Relaxed structures from a DFT study of the aqueous cleavage of the Si-O bond of SiH(OSiH3)2-OSiH3 (a cluster model of hydrogen silsesquioxane) by HF with H3O⁺; 3 further explicit waters, its parts already together

They can include metastable forms and fragments. Learned potentials proposed many of the starting structures.

The reactants' complex (1 F, 20 H, 7 O and 4 Si atoms, charge +1, singlet), relaxed in B3LYP-D4 in a continuum of water:
32
pbc="F F F"
Si -3.154 -0.18 -1.144
O -1.682 -0.08 -1.89
Si -0.146 -0.556 -2.035
O 0.132 -1.82 -1.026
Si 0.626 -3.413 -1.029
O 0.807 0.682 -1.549
Si 2.322 0.962 -0.913
F 1.308 2.228 2.996
O -0.867 1.798 1.622
O 1.792 -0.112 2.953
O -0.755 2.911 -0.645
O -0.457 -0.774 1.549
H -3.32 0.984 -0.247
H -4.199 -0.167 -2.192
H -3.227 -1.437 -0.364
H 0.151 -0.93 -3.42
H -0.361 -4.191 -0.249
H 1.96 -3.488 -0.393
H 0.688 -3.894 -2.427
H 2.256 2.244 -0.183
H 3.303 1.045 -2.019
H 2.68 -0.145 0.003
H 1.577 1.214 2.988
H -0.777 0.792 1.514
H -0.847 2.255 0.686
H -0.061 2.089 2.136
H 1.021 -0.487 2.455
H 2.577 -0.314 2.416
H -1.628 3.06 -1.043
H -0.318 2.243 -1.209
H -1.148 -1.313 1.966
H -0.256 -1.206 0.692

The products' complex (1 F, 20 H, 7 O and 4 Si atoms, charge +1, singlet), relaxed in B3LYP-D4 in a continuum of water:
32
pbc="F F F"
Si -0.866 2.047 1.372
O 0.508 1.828 0.452
Si 2.001 1.179 0.51
O 2.112 -0.007 1.584
Si 1.795 -1.037 2.834
O 0.403 -1.343 -0.788
Si 1.572 -2.496 -1.04
F 2.987 2.359 1.009
O -3.216 -0.108 -1.078
O -1.719 -1.702 0.697
O -0.983 0.068 -2.425
O -0.174 2.488 -2.298
H -2.009 2.121 0.439
H -1.012 0.901 2.298
H -0.736 3.308 2.136
H 2.454 0.798 -0.823
H 1.571 -0.243 4.064
H 0.588 -1.832 2.52
H 2.965 -1.925 3.005
H 0.992 -3.71 -1.666
H 2.207 -2.873 0.245
H 2.569 -1.885 -1.946
H -1.884 0.041 -1.962
H -3.973 -0.512 -1.532
H -1.667 -1.322 1.587
H -3.538 0.744 -0.74
H -0.349 -1.515 -0.139
H -2.352 -1.136 0.202
H -0.652 1.044 -2.418
H -0.355 -0.481 -1.834
H 0.578 2.687 -2.879
H 0.184 2.513 -1.39

An intermediate (1 F, 20 H, 7 O and 4 Si atoms, charge +1, singlet), relaxed in B3LYP-D4 in a continuum of water:
32
pbc="F F F"
Si -0.62 -1.273 3.041
O -0.386 -0.251 1.721
Si 0.622 -0.709 0.034
O 0.592 -2.23 0.642
Si 1.039 -3.771 0.246
O -0.723 -0.207 -0.815
Si -2.357 -0.513 -0.641
F 1.524 -1.091 -1.354
O 2.129 0.948 -3.165
O -0.837 2.26 1.869
O 0.003 1.962 -2.236
O 0.539 3.513 -0.239
H -1.514 -2.384 2.659
H 0.679 -1.778 3.532
H -1.262 -0.432 4.076
H 1.56 0.322 0.479
H 0.611 -4.642 1.363
H 0.369 -4.19 -1.008
H 2.509 -3.85 0.078
H -2.98 0.535 0.198
H -2.548 -1.845 -0.027
H -2.937 -0.479 -2.001
H 0.241 2.625 -1.495
H 2.091 0.106 -2.667
H 2.084 0.701 -4.103
H -0.367 2.723 1.137
H -0.578 0.756 1.816
H -1.779 2.432 1.714
H 0.882 1.631 -2.685
H -0.367 1.159 -1.77
H 1.489 3.525 -0.035
H 0.292 4.446 -0.362

An intermediate (1 F, 20 H, 7 O and 4 Si atoms, charge +1, singlet), relaxed in B3LYP-D4 in a continuum of water:
32
pbc="F F F"
Si 1.882 -1.351 -0.839
O 0.363 -0.987 -0.246
Si -0.172 0.065 0.932
O 0.788 0.244 2.247
Si 1.064 -0.427 3.732
O 1.048 1.451 0.121
Si 2.228 2.341 0.932
F -1.237 -1.052 1.64
O -2.175 0.753 -2.704
O -1.746 -1.625 -1.784
O 0.269 2.059 -2.235
O -3.322 -2.108 0.132
H 2.203 -0.475 -1.987
H 1.827 -2.761 -1.284
H 2.884 -1.183 0.234
H -1.239 1 0.575
H 1.349 -1.874 3.591
H 2.239 0.266 4.305
H -0.114 -0.233 4.61
H 1.63 3.052 2.081
H 2.735 3.314 -0.062
H 3.315 1.443 1.369
H -2.715 -1.832 0.851
H -2.879 1.207 -2.21
H 0.76 1.728 -0.827
H -2.45 0.792 -3.636
H -1.978 -0.713 -2.182
H -0.903 -1.481 -1.266
H -0.587 1.608 -2.422
H 0.893 1.7 -2.886
H -2.462 -1.867 -1.066
H -3.497 -3.051 0.284
